Relaxed point defects in Ir7Re (Fm-3m)

Each is one defect in a periodic cell, named by the atoms that it adds and removes. Nearby atoms may have rearranged, and its site needn't be the most stable one. Unless it was free, the lattice is the bulk crystal's, which may come from another functional.

Cu in place of one Re atom (CuIr42Re5), relaxed in r2SCAN:
48
Lattice="7.6933 -3.8467 3.8467 7.6933 3.8467 -3.8467 -3.8467 3.8467 7.6933" pbc="T T T"
Ir 3.846 1.929 -1.918
Ir 7.693 1.941 -1.906
Ir 5.769 3.848 -1.915
Ir 1.922 1.915 -0.002
Ir 5.77 1.923 0
Ir 9.618 1.932 0.002
Ir 3.848 3.846 0.017
Re 7.693 3.848 0.001
Ir 3.847 -1.918 1.929
Ir 1.923 0 1.923
Ir 5.771 -0.002 1.915
Ir 9.617 0 1.923
Ir -0.001 1.918 1.918
Ir 3.847 1.906 1.906
Ir 7.694 1.918 1.918
Ir 11.54 1.929 1.929
Ir 5.789 3.846 1.901
Ir 9.611 3.846 1.926
Ir 5.77 -1.923 3.847
Ir 3.846 0.017 3.846
Ir -1.918 1.926 3.846
Ir 1.904 1.901 3.846
Ir 5.786 1.904 3.844
Ir 9.612 1.924 3.844
Ir 0.02 3.846 3.848
Cu 3.847 3.847 3.847
Ir 7.673 3.848 3.846
Ir 5.789 5.792 3.847
Ir 3.848 7.676 3.847
Re 7.693 0.02 3.867
Ir 5.774 -0.003 5.771
Ir 9.6 -0.002 5.751
Ir 0 1.923 5.77
Ir 3.847 1.908 5.786
Ir 7.693 1.923 5.77
Ir 11.54 1.939 5.754
Ir -1.918 3.848 5.768
Ir 1.904 3.847 5.792
Ir 5.786 3.849 5.789
Ir 9.612 3.849 5.769
Re 3.847 0 7.693
Ir 1.918 1.921 7.694
Ir 5.774 1.923 7.696
Ir 9.6 1.943 7.696
Re 0 3.845 7.692
Ir 3.846 3.847 7.676
Re 7.693 3.827 7.673
Ir 3.847 1.918 9.611

Cu in place of one Ir atom (CuIr41Re6), relaxed in r2SCAN:
48
Lattice="7.6933 -3.8467 3.8467 7.6933 3.8467 -3.8467 -3.8467 3.8467 7.6933" pbc="T T T"
Ir 3.847 1.923 -1.923
Ir 7.696 1.915 -1.915
Ir 5.771 3.846 -1.923
Cu 0 0 0
Re 3.832 -0.001 0.001
Ir 7.693 0 0
Re 11.554 0.001 -0.001
Ir 5.771 1.922 -0.002
Ir 9.619 1.925 0
Ir 3.847 3.846 0
Re 7.694 3.845 -0.016
Ir 3.847 -1.923 1.923
Ir 7.691 -1.915 1.915
Ir 1.924 0.002 1.924
Ir 5.768 0 1.925
Ir 9.615 -0.002 1.922
Ir 0 1.922 1.922
Ir 3.843 1.927 1.922
Ir 7.693 1.921 1.921
Ir 11.543 1.922 1.927
Ir 1.923 3.847 1.923
Ir 5.779 3.848 1.931
Ir 3.847 5.771 1.925
Ir 5.77 -1.923 3.848
Ir 9.615 -1.923 3.846
Ir 3.847 -0.002 3.845
Re 7.693 -0.016 3.845
Ir -1.923 1.923 3.847
Ir 1.932 1.916 3.845
Ir 5.77 1.923 3.847
Ir 9.607 1.931 3.848
Ir 0 3.847 3.847
Ir 7.693 3.848 3.848
Re 3.847 3.863 3.848
Ir 1.925 5.77 3.847
Ir 5.77 5.77 3.845
Ir 1.923 0 5.77
Ir 5.761 -0.001 5.762
Ir -0.003 1.925 5.766
Ir 3.847 1.926 5.772
Ir 7.697 1.92 5.772
Ir 1.925 3.849 5.772
Ir 5.772 3.846 5.768
Ir 9.616 3.845 5.77
Re 3.846 0.002 7.71
Ir 1.921 1.922 7.693
Ir 5.769 1.925 7.696
Ir 5.769 0.001 9.616
